Relaxed structures: P-3m1 MgO2H2(0001) on Fm-3m PbS(111)

7 cells of MgO2H2(0001) on 4 of PbS(111), with [1-540] along [01-1]; the film is strained by +1.8% and +1.8% in the plane and −0.4% along its normal. The learned potential PET-MAD placed the film on the substrate, for up to three pairs of terminations. DFT then relaxed up to 6 Å on each side of the interface, with the rest of the substrate held and the rest of the film rigid, and the same atoms of each slab alone.

The interface (56 H, 28 Mg, 56 O, 28 Pb and 28 S atoms), relaxed in r2SCAN+rVV10:
196
Lattice="4.2033 7.2804 0 -8.4066 0 0 0 0 57.6" pbc="T T F"
Pb -2.098 6.238 7.216
Pb 2.106 6.238 7.216
S -4.202 5.035 8.528
S 0.001 5.035 8.528
S -6.309 1.086 8.735
S -2.106 1.086 8.735
Pb -4.207 0.047 10.368
Pb -0.003 0.047 10.368
Pb -6.3 3.638 10.373
Pb -2.097 3.638 10.373
S -4.202 2.513 12.041
S 0.001 2.513 12.041
S -2.103 5.988 12.137
S 2.101 5.988 12.137
Pb -6.305 1.213 13.82
Pb -2.102 1.213 13.82
Pb -4.203 4.854 13.82
Pb 0 4.854 13.82
S -4.203 0 15.536
S 0 0 15.536
S -2.102 3.64 15.536
S 2.102 3.64 15.536
Pb -4.203 2.427 17.252
Pb 0 2.427 17.252
Pb -2.102 6.067 17.252
Pb 2.102 6.067 17.252
S -6.305 1.213 18.968
S -2.102 1.213 18.968
S -4.203 4.854 18.968
S 0 4.854 18.968
Pb -4.203 0 20.684
Pb 0 0 20.684
Pb -2.102 3.64 20.684
Pb 2.102 3.64 20.684
S -4.203 2.427 22.4
S 0 2.427 22.4
S -2.102 6.067 22.4
S 2.102 6.067 22.4
Pb -6.305 1.213 24.116
Pb -2.102 1.213 24.116
Pb -4.203 4.854 24.116
Pb 0 4.854 24.116
S -2.106 3.707 25.827
S 2.101 3.696 25.809
S -4.205 7.225 25.879
S 0.004 7.227 25.863
Pb -2.099 6.058 27.532
Pb 2.109 6.065 27.521
Pb -4.209 2.343 27.597
Pb 0.006 2.343 27.605
S -2.104 1.265 29.227
S -6.315 1.297 29.274
S -4.186 4.763 29.339
S -0.011 4.758 29.382
Pb -2.104 3.489 30.645
Pb -6.296 3.539 30.654
H -1.264 0.956 32.645
H -4.268 0.042 32.659
H -6.7 1.744 32.705
H -3.887 3.082 32.676
H -0.495 4.418 32.659
H 2.381 5.456 32.678
H -3.107 6.308 32.652
O -4.279 0.03 33.618
O -1.274 1.054 33.599
O -6.671 2.069 33.607
O -3.708 3.142 33.614
O -0.648 4.214 33.583
O 2.331 5.254 33.614
O -3.083 6.279 33.611
Mg -1.875 2.798 34.568
Mg 1.128 3.842 34.6
Mg -4.281 4.891 34.627
Mg -1.276 5.93 34.626
Mg -7.89 0.711 34.66
Mg -4.883 1.745 34.658
Mg 1.721 6.971 34.651
O -0.085 2.465 35.629
O -5.5 3.495 35.644
O -2.474 4.522 35.624
O -6.081 0.362 35.688
O -3.07 1.426 35.66
O 0.527 5.575 35.666
O 3.528 6.615 35.686
H -6.064 0.333 36.649
H -3.039 1.455 36.62
H -0.103 2.497 36.59
H -5.55 3.503 36.605
H -2.468 4.484 36.585
H 0.529 5.576 36.628
H 3.54 6.609 36.647
H -4.258 0.043 37.236
H -1.263 1.062 37.236
H -6.695 2.074 37.237
H -3.72 3.152 37.237
H -0.672 4.212 37.236
H 2.323 5.242 37.236
H -3.074 6.248 37.236
O -4.282 0.028 38.198
O -1.28 1.068 38.198
O -6.684 2.108 38.198
O -3.682 3.148 38.198
O -0.679 4.188 38.198
O 2.323 5.228 38.198
O -3.081 6.268 38.198
Mg -7.884 0.721 39.223
Mg -4.881 1.761 39.223
Mg -1.879 2.801 39.223
Mg 1.123 3.841 39.223
Mg -4.281 4.881 39.223
Mg -1.279 5.921 39.223
Mg 1.724 6.961 39.223
O -6.082 0.373 40.247
O -3.08 1.413 40.247
O -0.077 2.453 40.247
O -5.481 3.493 40.247
O -2.479 4.533 40.247
O 0.523 5.573 40.247
O 3.526 6.613 40.247
H -6.082 0.372 41.212
H -3.08 1.412 41.212
H -0.078 2.452 41.212
H -5.482 3.492 41.212
H -2.479 4.532 41.212
H 0.523 5.572 41.212
H 3.525 6.612 41.212
H -4.281 0.027 41.786
H -1.279 1.067 41.786
H -6.683 2.107 41.786
H -3.681 3.147 41.786
H -0.678 4.187 41.786
H 2.324 5.227 41.786
H -3.08 6.267 41.786
O -4.282 0.028 42.751
O -1.28 1.068 42.751
O -6.684 2.108 42.751
O -3.682 3.148 42.751
O -0.679 4.188 42.751
O 2.323 5.228 42.751
O -3.081 6.268 42.751
Mg -7.884 0.721 43.777
Mg -4.881 1.761 43.777
Mg -1.879 2.801 43.777
Mg 1.123 3.841 43.777
Mg -4.281 4.881 43.777
Mg -1.279 5.921 43.777
Mg 1.724 6.961 43.777
O -6.082 0.373 44.8
O -3.08 1.413 44.8
O -0.077 2.453 44.8
O -5.481 3.493 44.8
O -2.479 4.533 44.8
O 0.523 5.573 44.8
O 3.526 6.613 44.8
H -6.082 0.372 45.765
H -3.08 1.412 45.765
H -0.078 2.452 45.765
H -5.482 3.492 45.765
H -2.479 4.532 45.765
H 0.523 5.572 45.765
H 3.525 6.612 45.765
H -4.283 0.026 46.389
H -1.28 1.066 46.389
H -6.685 2.106 46.389
H -3.682 3.146 46.389
H -0.68 4.186 46.389
H 2.322 5.226 46.389
H -3.082 6.266 46.389
O -4.282 0.026 47.349
O -1.279 1.066 47.349
O -6.684 2.106 47.349
O -3.681 3.146 47.349
O -0.679 4.186 47.349
O 2.323 5.226 47.349
O -3.081 6.266 47.349
Mg -7.885 0.72 48.382
Mg -4.883 1.76 48.382
Mg -1.881 2.8 48.382
Mg 1.122 3.84 48.382
Mg -4.282 4.88 48.382
Mg -1.28 5.92 48.382
Mg 1.722 6.96 48.382
O -6.083 0.372 49.39
O -3.081 1.412 49.39
O -0.078 2.452 49.39
O -5.482 3.492 49.39
O -2.48 4.532 49.39
O 0.522 5.572 49.39
O 3.525 6.612 49.39
H -6.078 0.365 50.346
H -3.076 1.405 50.346
H -0.074 2.445 50.346
H -5.478 3.485 50.346
H -2.475 4.525 50.346
H 0.527 5.565 50.346
H 3.529 6.605 50.346

The strained slab of P-3m1 MgO2H2(0001) alone (56 H, 28 Mg and 56 O atoms), relaxed in r2SCAN+rVV10:
140
Lattice="4.2033 7.2804 0 -8.4066 0 0 0 0 30.72" pbc="T T F"
H -4.277 0.022 6.511
H -1.275 1.062 6.511
H -6.679 2.102 6.511
H -3.677 3.142 6.511
H -0.675 4.183 6.511
H 2.328 5.223 6.511
H -3.076 6.263 6.511
O -4.279 0.024 7.468
O -1.277 1.064 7.468
O -6.681 2.104 7.468
O -3.678 3.145 7.468
O -0.676 4.185 7.468
O 2.326 5.225 7.468
O -3.078 6.265 7.468
Mg -7.882 0.718 8.486
Mg -4.879 1.758 8.486
Mg -1.877 2.798 8.486
Mg 1.125 3.838 8.486
Mg -4.279 4.878 8.486
Mg -1.277 5.918 8.486
Mg 1.726 6.958 8.486
O -6.08 0.371 9.515
O -3.078 1.411 9.515
O -0.076 2.451 9.515
O -5.48 3.491 9.515
O -2.478 4.531 9.515
O 0.525 5.572 9.515
O 3.527 6.612 9.515
H -6.082 0.371 10.476
H -3.079 1.411 10.476
H -0.077 2.451 10.476
H -5.481 3.491 10.476
H -2.479 4.532 10.476
H 0.523 5.572 10.476
H 3.526 6.612 10.476
H -4.282 0.025 11.098
H -1.28 1.065 11.098
H -6.684 2.106 11.098
H -3.682 3.146 11.098
H -0.679 4.186 11.098
H 2.323 5.226 11.098
H -3.081 6.266 11.098
O -4.283 0.026 12.059
O -1.281 1.066 12.059
O -6.685 2.106 12.059
O -3.683 3.146 12.059
O -0.68 4.186 12.059
O 2.322 5.226 12.059
O -3.082 6.266 12.059
Mg -7.885 0.719 13.084
Mg -4.882 1.759 13.084
Mg -1.88 2.799 13.084
Mg 1.122 3.839 13.084
Mg -4.282 4.879 13.084
Mg -1.28 5.919 13.084
Mg 1.723 6.96 13.084
O -6.083 0.371 14.108
O -3.081 1.412 14.108
O -0.078 2.451 14.108
O -5.482 3.492 14.108
O -2.48 4.532 14.108
O 0.522 5.572 14.108
O 3.525 6.612 14.108
H -6.083 0.37 15.073
H -3.081 1.41 15.073
H -0.079 2.45 15.073
H -5.483 3.49 15.073
H -2.481 4.53 15.073
H 0.522 5.571 15.073
H 3.524 6.611 15.073
H -4.282 0.025 15.647
H -1.28 1.065 15.647
H -6.684 2.106 15.647
H -3.682 3.146 15.647
H -0.679 4.186 15.647
H 2.323 5.226 15.647
H -3.081 6.266 15.647
O -4.283 0.026 16.613
O -1.281 1.066 16.613
O -6.685 2.106 16.613
O -3.683 3.146 16.613
O -0.68 4.186 16.613
O 2.322 5.226 16.613
O -3.082 6.266 16.613
Mg -7.885 0.719 17.638
Mg -4.882 1.759 17.638
Mg -1.88 2.799 17.638
Mg 1.122 3.839 17.638
Mg -4.282 4.879 17.638
Mg -1.28 5.919 17.638
Mg 1.723 6.96 17.638
O -6.083 0.371 18.661
O -3.081 1.412 18.661
O -0.078 2.451 18.661
O -5.482 3.492 18.661
O -2.48 4.532 18.661
O 0.522 5.572 18.661
O 3.525 6.612 18.661
H -6.083 0.37 19.627
H -3.081 1.41 19.627
H -0.079 2.45 19.627
H -5.483 3.49 19.627
H -2.481 4.53 19.627
H 0.522 5.571 19.627
H 3.524 6.611 19.627
H -4.284 0.024 20.25
H -1.281 1.064 20.25
H -6.686 2.104 20.25
H -3.683 3.144 20.25
H -0.681 4.184 20.25
H 2.321 5.224 20.25
H -3.083 6.264 20.25
O -4.283 0.024 21.21
O -1.28 1.064 21.21
O -6.685 2.104 21.21
O -3.682 3.144 21.21
O -0.68 4.184 21.21
O 2.322 5.224 21.21
O -3.082 6.264 21.21
Mg -7.886 0.718 22.244
Mg -4.884 1.758 22.244
Mg -1.882 2.798 22.244
Mg 1.121 3.838 22.244
Mg -4.283 4.878 22.244
Mg -1.281 5.918 22.244
Mg 1.721 6.958 22.244
O -6.084 0.371 23.252
O -3.082 1.411 23.252
O -0.079 2.451 23.252
O -5.484 3.491 23.252
O -2.481 4.531 23.252
O 0.521 5.571 23.252
O 3.524 6.611 23.252
H -6.079 0.363 24.208
H -3.077 1.404 24.208
H -0.075 2.443 24.208
H -5.479 3.484 24.208
H -2.476 4.524 24.208
H 0.526 5.564 24.208
H 3.528 6.604 24.208
